Relaxed structures: Cd0.5Mg0.5S/Zn0.1875Mg0.8125S on GaAs(001)

Each layer is strained to the substrate's lattice, and an alloy is one quasirandom cell.

A superlattice of the two layers (Cd12Mg32S48Zn4), relaxed in r2SCAN:
96
Lattice="7.9917 0 0 0 7.9917 0 0 0 34.2504" pbc="T T T"
Mg 4.012 4.006 0.708
Mg 7.982 4 0.748
Mg 4.007 7.989 0.728
Cd 7.971 7.98 0.754
S 2.011 3.995 2.102
S 5.986 4.064 2.153
S 5.916 7.937 2.236
S 2.066 7.991 2.182
Cd 2.018 2.022 3.692
Cd 5.968 2.03 3.672
Cd 2.028 5.967 3.698
Mg 5.978 5.976 3.674
S 7.929 5.995 5.123
S 7.985 2.005 5.198
S 4.075 5.921 5.192
S 3.998 2.058 5.266
Mg 4.011 4.013 6.7
Cd 7.966 4.025 6.721
Cd 4.02 7.963 6.694
Cd 7.975 7.972 6.709
S 5.916 3.997 8.215
S 2.064 4.073 8.15
S 2.005 7.933 8.228
S 5.994 7.987 8.291
Mg 5.975 2.02 9.642
Cd 2.031 2.032 9.661
Mg 2.019 5.976 9.665
Mg 5.969 5.968 9.653
S 7.987 5.907 11.018
S 7.927 2.074 11.087
S 3.998 5.984 11.102
S 4.075 2.015 11.17
Mg 4.014 7.976 12.517
Cd 7.961 7.965 12.499
Mg 4.022 4.02 12.566
Mg 7.976 4.014 12.552
S 1.993 3.999 13.925
S 2.048 7.987 13.936
S 6.009 4.075 13.998
S 5.93 7.923 14.012
Cd 1.987 1.993 15.477
Cd 5.995 2.001 15.466
Cd 1.996 5.996 15.494
Mg 5.999 6.004 15.497
S 7.985 1.935 17.035
S 3.992 2.006 17.014
S 4.058 5.985 16.965
S 7.936 6.047 16.985
Mg 7.985 4.005 18.34
Zn 7.976 7.973 18.349
Mg 4.002 4.008 18.384
Mg 3.998 7.978 18.36
S 1.978 4.003 19.743
S 1.926 7.979 19.691
S 6.055 7.986 19.712
S 6.013 3.997 19.76
Mg 1.959 1.986 21.112
Mg 6.03 1.987 21.131
Mg 1.959 6.002 21.132
Mg 6.03 6.001 21.14
S 3.99 1.992 22.462
S 3.993 5.997 22.472
S 0.004 1.998 22.584
S 0.002 5.992 22.594
Zn 0.003 0.002 23.87
Mg 3.996 0.002 23.852
Zn 0.003 3.992 23.879
Mg 3.995 3.992 23.857
S 1.946 0 25.187
S 6.049 0.001 25.185
S 1.941 3.995 25.211
S 6.053 3.995 25.209
Mg 1.956 1.983 26.598
Mg 6.04 1.983 26.598
Mg 1.956 6.008 26.597
Mg 6.04 6.008 26.598
S 3.997 1.994 27.936
S 3.997 5.998 27.938
S 0.003 1.945 28.057
S 0.003 6.048 28.059
Mg 3.996 0.002 29.342
Mg 3.995 3.994 29.331
Zn 0.007 0.003 29.397
Mg 0.004 3.995 29.4
S 1.961 0.005 30.725
S 6.037 0.002 30.715
S 5.972 3.994 30.748
S 2.022 3.991 30.759
Mg 5.994 1.993 32.136
Mg 2.002 5.999 32.138
Mg 5.992 5.999 32.129
Mg 2.002 1.994 32.157
S 7.983 2.054 33.535
S 7.989 5.93 33.515
S 4.001 6.011 33.548
S 4.008 1.988 33.565
